Relaxed surfaces of LiAcN (P4/nmm)

Miller indices refer to the conventional cell with roughly a = 3.9 Å, c = 8.4 Å. A slab's termination, or an adsorbate's site, needn't be the most stable one. Unless it was free, the lattice is the bulk crystal's, which may come from another functional.

A (110) slab with N added as an adsorbate (6 Ac, 6 Li and 7 N atoms), relaxed in RPBE with the first 12 atoms held:
19
Lattice="5.4813 0 0 0 8.2933 0 0 0 21.2813" pbc="T T F"
Li 0 1.037 6.525
Li 2.741 7.256 6.525
Ac 2.741 2.861 6.688
Ac 0 5.432 6.688
N 0 3.03 6.801
N 2.741 5.263 6.801
Li 2.741 0.851 9.391
Ac 0 2.754 9.391
N 2.741 2.919 9.391
N 0 5.374 9.391
Ac 2.741 5.539 9.391
Li 0 7.442 9.391
N 0 8.072 11.19
N 0 3.19 11.986
N 2.741 5.452 11.961
Li 2.741 7.476 11.975
Ac 0 5.74 12.061
Ac 2.741 3.106 12.172
Li 0 1.277 12.263

A (110) slab with N added as an adsorbate (6 Ac, 6 Li and 7 N atoms), relaxed in RPBE with the first 12 atoms held:
19
Lattice="5.4813 0 0 0 8.2933 0 0 0 21.2813" pbc="T T F"
Li 0 1.037 6.525
Li 2.741 7.256 6.525
Ac 2.741 2.861 6.688
Ac 0 5.432 6.688
N 0 3.03 6.801
N 2.741 5.263 6.801
Li 2.741 0.851 9.391
Ac 0 2.754 9.391
N 2.741 2.919 9.391
N 0 5.374 9.391
Ac 2.741 5.539 9.391
Li 0 7.442 9.391
N 1.375 8.278 10.721
Li 0.231 0.985 11.883
N 5.409 3.036 11.949
Li 2.534 7.304 11.888
Ac 2.766 2.832 12.038
N 2.846 5.258 11.952
Ac 5.469 5.469 12.033

A (110) slab (6 Ac, 6 Li and 6 N atoms), relaxed in RPBE with the first 12 atoms held:
18
Lattice="5.4813 0 0 0 8.2933 0 0 0 21.2813" pbc="T T F"
Li 0 1.037 6.525
Li 2.741 7.256 6.525
Ac 2.741 2.861 6.688
Ac 0 5.432 6.688
N 0 3.03 6.801
N 2.741 5.263 6.801
Li 2.741 0.851 9.391
Ac 0 2.754 9.391
N 2.741 2.919 9.391
N 0 5.374 9.391
Ac 2.741 5.539 9.391
Li 0 7.442 9.391
N 0 3.031 11.98
N 2.741 5.262 11.979
Ac 2.741 2.862 12.094
Ac 0 5.432 12.094
Li 0 1.038 12.259
Li 2.741 7.257 12.258

A (110) slab with C added as an adsorbate (6 Ac, 1 C, 6 Li and 6 N atoms), relaxed in RPBE with the first 12 atoms held:
19
Lattice="5.4813 0 0 0 8.2933 0 0 0 21.2813" pbc="T T F"
Li 0 1.037 6.525
Li 2.741 7.256 6.525
Ac 2.741 2.861 6.688
Ac 0 5.432 6.688
N 0 3.03 6.801
N 2.741 5.263 6.801
Li 2.741 0.851 9.391
Ac 0 2.754 9.391
N 2.741 2.919 9.391
N 0 5.374 9.391
Ac 2.741 5.539 9.391
Li 0 7.442 9.391
N 5.46 2.756 11.999
N 2.612 5.307 12.003
Ac 0.034 5.603 12.097
Li 5.465 0.766 12.194
Ac 2.726 2.928 12.276
Li 2.737 7.317 12.252
C 5.478 3.109 13.226

A (221) slab (16 Ac, 16 Li and 16 N atoms), relaxed in r2SCAN+D4:
48
Lattice="5.4813 0 0 2.7407 16.8114 0 0 0 26.3131" pbc="T T F"
Li 5.481 0.716 8.017
Ac 2.74 2.525 8.391
N 5.483 2.579 8.555
Ac 5.482 5.012 8.771
N 2.739 4.86 8.922
Li 2.741 6.821 8.877
Li 5.481 9.003 9.151
Ac 2.74 10.778 9.565
N 5.483 10.868 9.757
Ac 5.482 13.297 9.929
Li 2.741 15.088 9.949
N 2.738 13.118 10.107
Li 2.741 0.169 10.623
N 2.741 2.206 10.846
Ac 5.481 2.012 11.037
N 5.481 4.584 11.211
Ac 2.741 4.706 11.445
Li 5.481 6.617 11.619
Li 2.741 8.394 11.829
N 2.741 10.449 12.053
Ac 5.481 10.281 12.192
N 5.481 12.834 12.441
Ac 2.741 12.991 12.583
Li 5.481 14.837 12.856
Li 2.741 16.552 13.457
Ac 2.741 1.586 13.731
N 5.482 1.743 13.872
Ac 5.481 4.297 14.121
N 2.74 4.128 14.26
Li 2.74 6.184 14.484
Li 5.482 7.961 14.694
Ac 2.741 9.871 14.868
N 5.482 9.993 15.102
Ac 5.481 12.566 15.276
N 2.74 12.372 15.467
Li 2.741 14.408 15.69
N 2.743 1.459 16.207
Ac 5.481 1.28 16.384
Li 5.481 16.301 16.364
N 5.479 3.71 16.556
Ac 2.741 3.799 16.749
Li 5.482 5.574 17.162
Li 2.741 7.756 17.436
N 2.742 9.717 17.391
Ac 5.481 9.565 17.542
N 5.48 11.999 17.758
Ac 2.741 12.052 17.923
Li 5.481 13.862 18.296

A (102) slab (10 Ac, 10 Li and 10 N atoms), relaxed in r2SCAN+D4 with the first 12 atoms held:
30
Lattice="3.8759 0 0 0 11.352 0 0 0 29.7757" pbc="T T F"
Li 2.907 0.748 12.13
Ac 0.969 9.401 12.259
N 0.969 4.925 13.381
N 2.907 7.958 13.563
Ac 2.907 3.482 14.685
Li 0.969 0.782 14.814
Li 2.907 9.454 14.961
Ac 0.969 6.754 15.091
N 0.969 2.278 16.213
N 2.907 5.311 16.395
Ac 2.907 0.835 17.517
Li 0.969 9.488 17.646
Li 0.969 6.103 9.14
Ac 2.907 8.819 9.104
Li 2.907 3.787 9.593
Ac 0.969 1.07 9.91
N 0.969 7.77 10.252
N 2.907 10.528 10.744
N 2.907 2.358 10.848
Li 0.969 3.29 11.853
Ac 2.907 6.064 11.937
Ac 0.969 4.172 17.839
Li 2.907 6.946 17.922
N 0.969 7.878 18.928
N 0.969 11.06 19.032
N 2.907 2.466 19.524
Ac 2.907 9.166 19.866
Li 0.969 6.449 20.183
Li 2.907 4.133 20.636
Ac 0.969 1.417 20.671

A (001) slab (4 Ac, 4 Li and 4 N atoms), relaxed in r2SCAN+D4 with the first 4 atoms held:
12
Lattice="3.8759 0 0 0 3.8759 0 0 0 30.5026" pbc="T T F"
N 0.969 0.969 14.146
Ac 2.907 2.907 14.309
Li 0.969 0.969 16.193
Li 2.907 2.907 18.052
Li 0.969 0.969 7.934
Li 2.907 2.907 9.704
Ac 0.969 0.969 11.653
N 2.907 2.907 11.783
Ac 0.969 0.969 19.888
N 2.907 2.907 20.106
N 0.969 0.969 22.306
Ac 2.907 2.907 22.554

A (101) slab (8 Ac, 8 Li and 8 N atoms), relaxed in r2SCAN+D4:
24
Lattice="3.8759 0 0 0 9.1543 0 0 0 29.219" pbc="T T F"
Ac 2.907 1.382 8.041
Li 2.907 5.148 8.833
Li 0.969 7.861 8.873
N 2.907 3.291 9.268
N 0.969 0.642 9.424
Ac 0.969 3.126 10.78
Ac 2.907 8.88 11.477
Li 0.969 6.331 12.331
N 2.907 1.906 12.605
N 0.969 8.219 13.086
Li 2.907 3.813 13.445
Ac 0.969 1.328 14.28
Ac 2.907 7.134 14.939
Li 0.969 4.649 15.774
N 2.907 0.243 16.133
N 0.969 6.556 16.614
Li 2.907 2.132 16.888
Ac 0.969 8.736 17.742
Ac 2.907 5.336 18.439
N 2.907 7.82 19.795
N 0.969 5.171 19.951
Li 2.907 0.602 20.346
Li 0.969 3.314 20.386
Ac 0.969 7.08 21.178

A (110) slab (10 Ac, 10 Li and 10 N atoms), relaxed in r2SCAN+D4:
30
Lattice="5.4813 0 0 0 8.2933 0 0 0 26.7627" pbc="T T F"
Li 0 1.09 7.797
Li 2.741 7.203 7.797
Ac 2.741 2.88 7.992
Ac 0 5.413 7.992
N 0 3.013 8.136
N 2.741 5.28 8.136
N 2.741 2.932 10.53
N 0 5.361 10.53
Li 2.741 0.886 10.581
Li 0 7.407 10.581
Ac 0 2.78 10.67
Ac 2.741 5.513 10.67
Li 0 0.887 13.381
Ac 2.741 2.792 13.381
N 0 3.014 13.381
N 2.741 5.279 13.381
Ac 0 5.501 13.381
Li 2.741 7.407 13.381
Ac 0 2.78 16.093
Ac 2.741 5.513 16.093
Li 2.741 0.886 16.181
N 2.741 2.932 16.233
N 0 5.361 16.233
Li 0 7.407 16.181
N 0 3.013 18.626
N 2.741 5.28 18.626
Ac 2.741 2.88 18.77
Ac 0 5.413 18.77
Li 0 1.09 18.965
Li 2.741 7.203 18.965

A (111) slab (10 Ac, 10 Li and 10 N atoms), relaxed in r2SCAN+D4:
30
Lattice="5.4813 0 0 2.7407 8.7344 0 0 0 28.2282" pbc="T T F"
Li 5.482 0.544 7.937
Ac 2.741 2.262 8.604
N 5.481 2.318 8.75
Ac 5.481 4.681 9.373
N 2.742 4.465 9.46
Li 2.741 6.451 9.541
Li 5.481 8.279 10.461
N 2.741 1.516 11.013
Ac 5.481 1.341 11.124
N 5.482 3.827 11.798
Ac 2.741 3.969 11.951
Li 5.481 5.752 12.519
Li 2.741 7.44 13.099
Ac 2.741 0.508 13.702
N 5.481 0.7 13.764
N 2.741 2.875 14.464
Ac 5.481 3.066 14.526
Li 2.741 4.869 15.13
Li 5.481 6.557 15.709
Ac 2.741 8.34 16.277
N 5.481 8.482 16.431
Ac 2.741 2.233 17.104
N 5.481 2.059 17.215
Li 5.482 4.03 17.767
Li 2.74 5.858 18.687
N 2.74 7.844 18.768
Ac 5.481 7.628 18.856
N 2.741 1.257 19.479
Ac 5.481 1.313 19.625
Li 2.74 3.03 20.291

A (321) slab (20 Ac, 20 Li and 20 N atoms), relaxed in r2SCAN+D4:
60
Lattice="9.941 0 0 2.3851 11.7559 0 0 0 26.2704" pbc="T T F"
Li 6.423 9.466 7.936
Ac 10.061 11.023 7.974
Li 3.146 9.867 8.232
N 8.211 9.737 8.456
N 11.352 9.045 8.658
Ac 9.288 7.568 8.87
Ac 3.018 6.71 9.066
Li 6.034 5.465 9.196
Li 9.35 4.337 9.399
N 10.98 5.449 9.558
N 4.403 4.549 9.765
Ac 2.4 3.152 9.903
Ac 6.019 2.386 10.127
N 7.457 0.018 10.311
Li 9.14 1.136 10.282
Li 4.755 11.717 10.349
N 4.014 1.103 10.605
Ac 7.687 10.466 10.766
Ac 11.515 9.639 11.151
N 9.38 8.246 11.313
Li 4.669 8.449 11.294
N 2.932 7.33 11.472
Li 7.642 7.189 11.673
Ac 10.743 5.937 11.992
Ac 4.608 5.199 12.224
N 2.461 3.784 12.396
Li 7.683 3.992 12.454
N 5.96 2.868 12.559
Li 0.738 2.681 12.703
Ac 3.834 1.499 13.028
Ac 7.618 0.75 13.242
Li 3.159 11.324 13.567
N 7.877 11.137 13.712
Li 6.154 10.013 13.816
N 11.376 10.221 13.874
Ac 9.23 8.806 14.047
Ac 3.094 8.068 14.278
Li 6.196 6.816 14.597
N 10.905 6.675 14.799
Li 9.169 5.556 14.977
N 4.457 5.759 14.957
Ac 2.322 4.366 15.119
Ac 6.15 3.539 15.505
N 7.438 1.146 15.666
Li 9.083 2.289 15.921
Li 2.312 1.113 15.988
N 3.995 2.231 15.959
Ac 7.818 11.619 16.143
Ac 11.437 10.853 16.368
N 9.434 9.456 16.506
N 2.857 8.556 16.713
Li 4.487 9.668 16.872
Li 7.804 8.541 17.075
Ac 10.819 7.295 17.204
Ac 4.549 6.437 17.4
N 2.485 4.96 17.612
N 5.626 4.268 17.814
Li 10.691 4.138 18.038
Ac 3.776 2.982 18.296
Li 7.414 4.539 18.334

A (313) slab (20 Ac, 20 Li and 20 N atoms), relaxed in r2SCAN+D4:
60
Lattice="9.1543 0 0 -1.641 12.1463 0 0 0 28.0858" pbc="T T F"
Ac -0.226 10.78 8.029
Li 7.999 0.527 8.332
Li 3.582 10.985 8.887
Ac -0.298 6.91 9.102
N 0.621 0.615 9.216
N 1.702 11.064 9.211
Li 6.264 9.045 9.289
Li 3.528 7.06 9.942
N -0.953 9.213 9.851
Ac 2.973 1.097 10.25
Ac -0.257 3.005 10.229
N 1.644 7.21 10.248
Li 6.263 5.196 10.457
N 8.178 5.526 11.019
Ac 1.49 9.515 11.138
Ac 7.209 11.495 11.313
N 1.817 3.262 11.377
Li 6.295 1.509 11.562
Li 3.763 3.734 11.806
Ac 1.36 5.771 12.226
N 8.197 1.802 12.262
N 0.34 11.859 12.348
Ac 7.179 7.775 12.448
Li 4.676 9.839 12.763
Li 2.206 12.062 13.232
Ac 1.315 2.09 13.505
N 0.26 8.071 13.542
N 6.592 10.122 13.494
Ac 7.126 4.049 13.563
Li 4.654 6.197 13.803
Li 2.168 8.329 14.283
N 6.561 6.456 14.544
Ac -0.305 10.478 14.523
Ac 7.147 0.29 14.58
N 0.229 4.404 14.592
Li 4.615 2.464 14.854
Li 2.145 4.688 15.322
Ac -0.357 6.752 15.638
N 6.481 2.668 15.738
N 0.265 0.578 15.824
Ac 5.461 8.755 15.86
Li 3.058 10.792 16.28
Li 2.168 0.871 16.524
N 5.004 11.264 16.709
Ac -0.388 3.032 16.772
Ac 5.331 5.011 16.948
N 7.797 9 17.067
Li 0.558 9.33 17.628
Ac 5.489 1.283 17.836
N 5.177 7.316 17.838
Ac 7.079 11.521 17.857
Li 3.293 7.466 18.144
N 7.774 5.314 18.235
Li 0.557 5.482 18.797
N 7.841 1.765 18.87
N 5.12 3.462 18.875
Ac 7.119 7.616 18.983
Li 3.24 3.542 19.199
Li 0.463 1.853 19.754
Ac 7.048 3.747 20.057

A (320) slab (20 Ac, 20 Li and 20 N atoms), relaxed in r2SCAN+D4:
60
Lattice="8.2933 0 0 0 13.9747 0 0 0 26.0123" pbc="T T F"
Li 6.893 12.818 7.503
Ac 2.942 13.359 7.931
N 5.257 13.444 8.168
Li 1.083 1.969 8.392
N 3.012 1.759 8.644
Ac 5.526 1.884 8.554
Li 7.255 4.623 8.931
Ac 2.929 4.571 9.061
N 5.326 4.582 9.276
Li 1.08 7.23 9.416
Ac 5.434 7.242 9.608
N 3.009 7.17 9.755
Li 7.248 9.908 9.915
Ac 2.859 9.849 10.126
N 5.296 9.83 10.328
N 2.976 12.615 10.288
Li 0.931 12.576 10.421
Ac 5.517 12.553 10.464
N 5.37 1.346 11.033
Li 7.43 1.3 11.137
Ac 2.821 1.326 11.155
Li 0.89 4.013 11.548
N 2.964 4.015 11.488
Ac 5.535 4.037 11.706
N 5.346 6.744 12.105
Ac 2.769 6.721 12.246
Li 7.413 6.745 12.167
N 2.938 9.418 12.579
Li 0.889 9.405 12.729
Ac 5.502 9.405 12.756
Ac 2.791 12.095 13.256
Li 7.404 12.094 13.283
N 5.356 12.082 13.433
Li 0.88 0.78 13.846
Ac 5.524 0.804 13.766
N 2.947 0.78 13.907
Ac 2.759 3.488 14.306
N 5.33 3.51 14.524
Li 7.403 3.512 14.465
Li 0.863 6.225 14.876
Ac 5.473 6.199 14.857
N 2.923 6.178 14.98
Ac 2.776 8.947 15.548
Li 7.363 8.923 15.591
N 5.318 8.885 15.724
N 2.998 11.67 15.684
Ac 5.434 11.651 15.887
Li 1.046 11.592 16.098
N 5.285 0.354 16.257
Ac 2.859 0.283 16.404
Li 7.213 0.295 16.596
N 2.968 2.943 16.736
Ac 5.364 2.954 16.951
Li 1.039 2.902 17.081
N 5.282 5.766 17.368
Ac 2.767 5.641 17.458
Li 7.21 5.556 17.621
N 3.037 8.055 17.845
Ac 5.351 8.141 18.081
Li 1.4 8.681 18.51

A (302) slab (18 Ac, 18 Li and 18 N atoms), relaxed in r2SCAN+D4:
54
Lattice="3.8759 0 0 0 26.0594 0 0 0 27.078" pbc="T T F"
Li 0.969 8.917 7.574
Ac 2.907 1.93 8.057
Li 2.907 5.714 8.242
N 2.907 3.985 9.03
N 0.969 10.172 8.964
Ac 0.969 12.472 9.238
Ac 2.907 18.903 9.229
Li 0.969 25.445 9.212
N 0.969 1.381 9.521
Li 2.907 22.763 9.568
N 2.907 20.962 10.205
Ac 2.907 9.41 10.288
Li 0.969 16.366 10.352
Ac 0.969 4.018 10.552
N 0.969 18.372 10.698
N 2.907 12.084 10.771
Li 2.907 14.046 11.471
Ac 2.907 0.709 11.669
Ac 0.969 20.974 11.714
Li 0.969 7.254 12.001
N 0.969 9.199 12.486
N 2.907 3.026 12.563
Ac 2.907 17.664 12.843
Li 0.969 24.368 12.79
Ac 0.969 11.641 12.928
Li 2.907 5.036 13.18
N 0.969 0.291 13.319
N 2.907 20.003 13.758
Li 0.969 15.258 13.898
Ac 0.969 2.631 14.235
Ac 2.907 8.654 14.15
Li 2.907 21.986 14.288
N 0.969 17.268 14.514
N 2.907 11.096 14.592
Li 2.907 13.04 15.077
Ac 0.969 19.585 15.409
Ac 2.907 25.381 15.364
Li 0.969 6.248 15.607
N 0.969 8.211 16.307
N 2.907 1.922 16.38
Ac 2.907 16.276 16.526
Li 2.907 3.928 16.726
Ac 0.969 10.884 16.79
N 0.969 25.393 16.873
Li 0.969 23.591 17.509
N 2.907 18.913 17.557
Ac 0.969 1.391 17.849
Ac 2.907 7.823 17.84
Li 2.907 20.909 17.866
N 0.969 16.31 18.048
N 2.907 10.123 18.114
Li 0.969 14.581 18.836
Ac 0.969 18.365 19.021
Li 2.907 11.377 19.504

A (211) slab (14 Ac, 14 Li and 14 N atoms), relaxed in r2SCAN+D4:
42
Lattice="8.6667 0 0 -3.4667 8.4725 0 0 0 27.3741" pbc="T T F"
Ac 4.102 6.461 8.007
Li 3.563 2.558 8.193
Li 1.387 0.013 8.374
N 4.17 4.273 8.687
N -2.305 6.599 8.948
Ac 6.504 4.077 9.401
Ac 0.367 6.828 9.68
Li 6.479 0.404 10.038
Li 0.48 2.497 10.247
N 3.041 6.89 10.21
N 0.34 4.522 10.344
Ac 2.976 4.386 10.881
Ac 5.628 7.265 11.349
Li 3.076 0.813 11.68
N 5.671 4.741 11.819
N -0.376 7.246 11.994
Li 5.619 2.733 12.27
Ac -0.404 4.735 12.7
Ac 2.172 7.607 13.069
Li 8.177 1.171 13.462
N 2.216 5.157 13.539
N 4.717 7.571 13.835
Li 2.223 3.084 13.912
Ac 4.761 5.121 14.305
Ac -1.329 7.993 14.674
Li 4.781 1.523 15.104
N -1.358 5.482 15.38
N 1.262 7.987 15.555
Li -1.342 3.443 15.694
Ac 1.306 5.463 16.025
Ac 3.957 8.341 16.493
N -2.073 8.206 17.03
Li 1.253 1.758 17.127
N 3.892 5.838 17.165
Li 3.921 3.851 17.336
Ac -2.1 5.9 17.694
Ac 3.896 0.179 17.973
N 0.571 6.129 18.426
N 2.763 8.455 18.687
Li 0.347 4.243 19
Li 6.838 1.697 19.181
Ac 2.832 6.267 19.367

A (212) slab (14 Ac, 14 Li and 14 N atoms), relaxed in r2SCAN+D4:
42
Lattice="8.6667 0 0 1.7333 8.9887 0 0 0 27.2238" pbc="T T F"
Li 1.384 0.953 8.047
Ac 9.368 7.818 7.984
Li 8.928 3.994 8.821
N 2.955 8.166 8.905
N 9.417 5.822 9.092
Li 6.521 1.665 9.503
Ac 5.581 8.516 9.587
Ac 3.071 5.733 9.842
N 8.286 8.699 10.021
N 5.565 6.396 10.678
Li 5.699 4.389 11.034
Ac 0.421 0.275 11.138
Li 3.082 2.326 11.117
Ac 8.208 6.344 11.197
N 3.083 0.39 11.771
N 2.19 6.889 12.099
Ac 5.637 0.964 12.781
Li 8.169 3.021 12.806
Li 2.16 4.996 12.944
Ac 4.808 7.062 12.945
N 8.182 1.064 13.52
N 7.418 7.626 13.704
Ac 2.125 1.629 14.279
Li 4.773 3.695 14.28
Li 7.432 5.67 14.418
Ac 9.963 7.727 14.443
N 4.743 1.802 15.124
N 3.851 8.3 15.453
Ac 7.393 2.347 16.027
Li 3.852 6.365 16.107
Ac 6.512 8.415 16.086
Li 1.234 4.301 16.19
N 1.369 2.295 16.545
N 9.047 8.98 17.203
Ac 3.862 2.958 17.381
Ac 1.353 0.175 17.637
Li 9.079 7.026 17.721
N 6.184 2.869 18.131
N 3.978 0.525 18.319
Li 6.672 4.696 18.403
Ac 6.232 0.873 19.24
Li 5.549 7.737 19.177

A (301) slab (18 Ac, 18 Li and 18 N atoms), relaxed in r2SCAN+D4:
54
Lattice="3.8759 0 0 0 25.1799 0 0 0 27.6413" pbc="T T F"
Li 0.969 1.102 7.636
Li 0.969 9.378 8.534
Li 2.907 23.255 8.594
N 0.969 2.54 8.833
Ac 0.969 4.849 8.762
Ac 2.907 19.481 8.932
N 2.907 21.658 9.607
N 0.969 10.85 9.711
Ac 0.969 13.164 9.687
Ac 2.907 1.995 10.26
N 2.907 4.702 10.326
Li 0.969 17.143 10.385
N 0.969 19.167 10.458
Li 2.907 6.692 10.735
Ac 2.907 10.284 11.136
Ac 0.969 21.887 11.113
N 2.907 12.982 11.264
Li 2.907 15.002 11.718
Li 0.969 0.107 12.248
N 0.969 2.099 12.461
Ac 0.969 4.592 12.591
Ac 2.907 18.761 12.684
Li 0.969 8.283 13.053
N 2.907 21.19 13.253
N 0.969 10.329 13.356
Ac 0.969 12.808 13.463
Li 2.907 23.249 13.595
Li 0.969 16.53 14.046
Ac 2.907 1.791 14.178
N 2.907 4.27 14.285
N 0.969 18.589 14.389
Li 2.907 6.316 14.588
Ac 0.969 21.017 14.957
Ac 2.907 10.007 15.05
N 2.907 12.5 15.18
Li 2.907 14.492 15.393
Li 0.969 24.776 15.923
N 0.969 1.617 16.378
Ac 0.969 4.315 16.505
Ac 2.907 17.892 16.529
Li 0.969 7.907 16.907
N 2.907 20.612 17.184
N 0.969 9.897 17.315
Li 2.907 22.636 17.257
Ac 0.969 12.604 17.381
N 2.907 3.749 17.93
Ac 2.907 1.435 17.954
N 0.969 18.121 18.034
Ac 0.969 20.298 18.709
N 2.907 12.059 18.809
Ac 2.907 9.75 18.879
Li 0.969 16.524 19.048
Li 2.907 5.221 19.108
Li 2.907 13.497 20.005

A (203) slab (14 Ac, 14 Li and 14 N atoms), relaxed in r2SCAN+D4:
42
Lattice="3.8759 0 0 0 20.2562 0 0 0 28.439" pbc="T T F"
Ac 2.907 0.744 8.09
Li 0.969 18.195 8.405
N 0.969 19.971 9.303
Li 2.907 4.298 9.573
Ac 2.907 9.717 9.628
N 2.907 2.378 9.661
Li 0.969 6.943 9.961
N 0.969 8.752 10.862
Ac 0.969 1.986 11.119
Li 2.907 13.299 11.121
N 2.907 11.377 11.175
Ac 2.907 18.787 11.185
Li 0.969 16.038 11.435
Ac 0.969 10.933 12.624
N 0.969 17.785 12.617
N 2.907 0.421 12.724
Ac 2.907 7.435 12.706
Li 0.969 4.832 13.076
Li 2.907 2.147 13.849
N 0.969 6.553 14.166
Ac 2.907 16.381 14.19
Ac 0.969 19.798 14.249
N 2.907 9.369 14.273
Li 0.969 13.775 14.59
Li 2.907 11.091 15.363
Ac 0.969 8.488 15.733
N 0.969 15.502 15.715
Ac 2.907 4.989 15.815
N 2.907 18.394 15.822
Li 2.907 20.141 17.004
Li 0.969 2.624 17.318
N 0.969 4.545 17.264
Ac 2.907 13.936 17.321
Ac 0.969 17.392 17.254
N 2.907 7.17 17.577
Li 2.907 8.98 18.478
Ac 0.969 6.206 18.811
N 0.969 13.544 18.778
Li 0.969 11.625 18.866
N 2.907 16.208 19.136
Li 2.907 17.984 20.034
Ac 0.969 15.179 20.349

A (211) slab (14 Ac, 14 Li and 14 N atoms), relaxed in r2SCAN+D4:
42
Lattice="8.6667 0 0 -3.4667 8.4725 0 0 0 28.145" pbc="T T F"
Li 4.275 7.228 7.511
N 5.014 5.876 8.601
Ac 4.981 3.538 8.847
Ac -1.307 6.294 9.261
Li 1.367 8.103 9.54
Li 7.474 1.834 9.789
N -1.419 3.859 9.791
N 1.192 6.268 10.285
Ac 1.221 3.847 10.556
Ac 3.853 6.542 10.739
N 3.93 4.019 11.074
Li 1.259 0.152 11.383
Li 3.848 2.063 11.614
N -2.151 6.613 11.699
Ac 6.484 4.068 12.245
Ac 0.456 6.931 12.569
N 0.495 4.381 12.889
Li 6.559 0.453 12.986
Li 0.477 2.374 13.399
N 3.08 6.888 13.472
Ac 3.047 4.439 13.962
Ac 5.62 7.225 14.183
Li 2.989 0.818 14.746
N 5.587 4.776 14.673
Li 5.574 2.738 15.159
N -0.495 7.283 15.256
Ac -0.456 4.733 15.576
Ac 2.183 7.597 15.9
N 2.151 5.051 16.446
Li -0.381 1.128 16.531
Li 2.208 3.04 16.762
N 4.737 7.645 17.071
Ac 4.814 5.122 17.406
Ac -1.221 7.817 17.589
N -1.192 5.396 17.86
Li 4.66 1.357 18.356
N 1.419 7.805 18.354
Li -1.367 3.561 18.605
Ac 1.307 5.37 18.884
Ac 3.686 8.126 19.298
N 3.653 5.788 19.544
Li 4.392 4.436 20.634

A (210) slab (12 Ac, 12 Li and 12 N atoms), relaxed in r2SCAN+D4:
36
Lattice="8.2933 0 0 0 8.6667 0 0 0 25.3334" pbc="T T F"
Li 6.904 7.058 7.477
Ac 2.965 7.551 7.963
N 5.274 7.608 8.219
Li 1.082 1.358 8.696
N 3.023 1.158 8.945
Ac 5.55 1.292 8.891
Li 7.284 3.929 9.522
Ac 2.911 3.815 9.676
N 5.324 3.814 9.93
N 2.984 6.509 10.21
Li 0.941 6.474 10.318
Ac 5.536 6.453 10.392
N 5.367 0.464 11.321
Ac 2.81 0.433 11.419
Li 7.426 0.411 11.406
N 2.952 3.053 12.044
Li 0.894 3.016 12.163
Ac 5.522 3.044 12.274
Ac 2.771 5.622 13.059
Li 7.399 5.651 13.171
N 5.341 5.614 13.29
Ac 5.483 8.234 13.915
Li 0.867 8.256 13.927
N 2.927 8.203 14.012
Ac 2.757 2.214 14.942
Li 7.352 2.192 15.015
N 5.309 2.158 15.124
N 2.969 4.852 15.403
Ac 5.382 4.852 15.658
Li 1.009 4.738 15.811
Ac 2.743 7.375 16.443
N 5.27 7.508 16.389
Li 7.212 7.309 16.638
N 3.019 1.059 17.114
Ac 5.328 1.116 17.371
Li 1.389 1.609 17.857

A (110) slab with O added as an adsorbate (6 Ac, 6 Li, 6 N and 1 O atoms), relaxed in RPBE with the first 12 atoms held:
19
Lattice="5.4813 0 0 0 8.2933 0 0 0 21.2813" pbc="T T F"
Li 0 1.037 6.525
Li 2.741 7.256 6.525
Ac 2.741 2.861 6.688
Ac 0 5.432 6.688
N 0 3.03 6.801
N 2.741 5.263 6.801
Li 2.741 0.851 9.391
Ac 0 2.754 9.391
N 2.741 2.919 9.391
N 0 5.374 9.391
Ac 2.741 5.539 9.391
Li 0 7.442 9.391
N 0 2.815 11.933
N 2.741 5.186 11.992
Ac 2.741 2.832 12.101
Ac 0 5.441 12.196
Li 0 0.913 12.524
Li 2.741 7.039 12.767
O 0 7.532 13.077

A (110) slab with O added as an adsorbate (6 Ac, 6 Li, 6 N and 1 O atoms), relaxed in RPBE with the first 12 atoms held:
19
Lattice="5.4813 0 0 0 8.2933 0 0 0 21.2813" pbc="T T F"
Li 0 1.037 6.525
Li 2.741 7.256 6.525
Ac 2.741 2.861 6.688
Ac 0 5.432 6.688
N 0 3.03 6.801
N 2.741 5.263 6.801
Li 2.741 0.851 9.391
Ac 0 2.754 9.391
N 2.741 2.919 9.391
N 0 5.374 9.391
Ac 2.741 5.539 9.391
Li 0 7.442 9.391
O 4.094 8.248 10.705
Li 5.291 0.88 11.81
Li 2.859 7.4 11.824
N 5.435 3.039 11.931
N 2.637 5.257 11.934
Ac 0.001 5.455 12.039
Ac 2.728 2.85 12.052

A (110) slab with CO added as an adsorbate (6 Ac, 1 C, 6 Li, 6 N and 1 O atoms), relaxed in RPBE with the first 12 atoms held:
20
Lattice="5.4813 0 0 0 8.2933 0 0 0 21.2813" pbc="T T F"
Li 0 1.037 6.525
Li 2.741 7.256 6.525
Ac 2.741 2.861 6.688
Ac 0 5.432 6.688
N 0 3.03 6.801
N 2.741 5.263 6.801
Li 2.741 0.851 9.391
Ac 0 2.754 9.391
N 2.741 2.919 9.391
N 0 5.374 9.391
Ac 2.741 5.539 9.391
Li 0 7.442 9.391
N 0.067 2.907 11.95
N 2.49 5.327 11.968
Ac 0.025 5.588 12.131
Li 2.717 7.332 12.139
Li 0.194 0.884 12.229
Ac 2.795 2.953 12.331
C 0.206 2.908 13.301
O 4.831 3.693 13.958

A (110) slab with CO added as an adsorbate (6 Ac, 1 C, 6 Li, 6 N and 1 O atoms), relaxed in RPBE with the first 12 atoms held:
20
Lattice="5.4813 0 0 0 8.2933 0 0 0 21.2813" pbc="T T F"
Li 0 1.037 6.525
Li 2.741 7.256 6.525
Ac 2.741 2.861 6.688
Ac 0 5.432 6.688
N 0 3.03 6.801
N 2.741 5.263 6.801
Li 2.741 0.851 9.391
Ac 0 2.754 9.391
N 2.741 2.919 9.391
N 0 5.374 9.391
Ac 2.741 5.539 9.391
Li 0 7.442 9.391
N 0.127 2.959 11.924
N 2.872 5.342 11.983
Ac 5.423 5.604 12.101
Li 2.761 7.359 12.095
Ac 2.817 2.936 12.271
Li 0.264 0.952 12.43
C 0.027 3.04 13.28
O 0.837 2.238 13.958

A (110) slab with H added as an adsorbate (6 Ac, 1 H, 6 Li and 6 N atoms), relaxed in RPBE with the first 12 atoms held:
19
Lattice="5.4813 0 0 0 8.2933 0 0 0 21.2813" pbc="T T F"
Li 0 1.037 6.525
Li 2.741 7.256 6.525
Ac 2.741 2.861 6.688
Ac 0 5.432 6.688
N 0 3.03 6.801
N 2.741 5.263 6.801
Li 2.741 0.851 9.391
Ac 0 2.754 9.391
N 2.741 2.919 9.391
N 0 5.374 9.391
Ac 2.741 5.539 9.391
Li 0 7.442 9.391
N 5.366 3.003 11.987
N 2.674 5.23 11.987
Ac 2.755 2.85 12.095
Ac 0.018 5.449 12.096
Li 5.369 0.936 12.296
Li 2.898 7.221 12.38
H 4.447 7.861 13.174
